Relaxed crystal structures

ThCoSb (P63mc), relaxed in r2SCAN:
{"group": "P6_3mc", "cell": {"a": 4.297, "c": 8.477}, "sites": [["Th", "2a", 0, 0, 0], ["Co", "2b", "1/3", "2/3", 0.3164], ["Sb", "2b", "1/3", "2/3", 0.7521]]}

ThRhSb (P63mc), relaxed in r2SCAN:
{"group": "P6_3mc", "cell": {"a": 4.526, "c": 8.038}, "sites": [["Th", "2a", 0, 0, 0], ["Rh", "2b", "1/3", "2/3", 0.3207], ["Sb", "2b", "1/3", "2/3", 0.7419]]}

VOsSb (F-43m), relaxed in r2SCAN:
{"group": "F-43m", "cell": {"a": 6.044}, "sites": [["V", "4a", 0, 0, 0], ["Os", "4c", 0.25, 0.25, 0.25], ["Sb", "4b", 0.5, 0.5, 0.5]]}

ThPtSb (F-43m), relaxed in r2SCAN:
{"group": "F-43m", "cell": {"a": 6.817}, "sites": [["Th", "4a", 0, 0, 0], ["Pt", "4c", 0.25, 0.25, 0.25], ["Sb", "4b", 0.5, 0.5, 0.5]]}

ThIrSb (P63mc), relaxed in r2SCAN:
{"group": "P6_3mc", "cell": {"a": 4.487, "c": 8.302}, "sites": [["Th", "2a", 0, 0, 0], ["Ir", "2b", "1/3", "2/3", 0.3116], ["Sb", "2b", "1/3", "2/3", 0.7454]]}

CeIrSb (P63mc), relaxed in r2SCAN:
{"group": "P6_3mc", "cell": {"a": 4.488, "c": 7.872}, "sites": [["Ce", "2a", 0, 0, 0], ["Ir", "2b", "1/3", "2/3", 0.3084], ["Sb", "2b", "1/3", "2/3", 0.7381]]}

CeIrSb (P3m1), relaxed in r2SCAN:
{"group": "P3m1", "cell": {"a": 4.479, "c": 4.01}, "sites": [["Ce", "1a", 0, 0, 0], ["Ir", "1b", "1/3", "2/3", 0.4159], ["Sb", "1c", "2/3", "1/3", 0.5092]]}

ThRhSb (P63mc), relaxed in r2SCAN:
{"group": "P6_3mc", "cell": {"a": 4.525, "c": 8.588}, "sites": [["Sb", "2a", 0, 0, 0], ["Th", "2b", "1/3", "2/3", 0.2451], ["Rh", "2b", "1/3", "2/3", 0.5803]]}

ThRhSb (R3m), relaxed in r2SCAN:
{"group": "R3m", "cell": {"a": 4.559, "c": 24.488}, "sites": [["Th", "3a", 0, 0, 0], ["Th", "3a", 0, 0, 0.1626], ["Rh", "3a", 0, 0, 0.3985], ["Rh", "3a", 0, 0, 0.8801], ["Sb", "3a", 0, 0, 0.7512], ["Sb", "3a", 0, 0, 0.5806]]}

CeRhSb (P63mc), relaxed in r2SCAN:
{"group": "P6_3mc", "cell": {"a": 4.535, "c": 7.77}, "sites": [["Ce", "2a", 0, 0, 0], ["Rh", "2b", "1/3", "2/3", 0.3074], ["Sb", "2b", "1/3", "2/3", 0.734]]}

LaPtSb (P63mc), relaxed in r2SCAN:
{"group": "P6_3mc", "cell": {"a": 4.581, "c": 8.41}, "sites": [["La", "2a", 0, 0, 0], ["Pt", "2b", "1/3", "2/3", 0.2768], ["Sb", "2b", "1/3", "2/3", 0.7424]]}
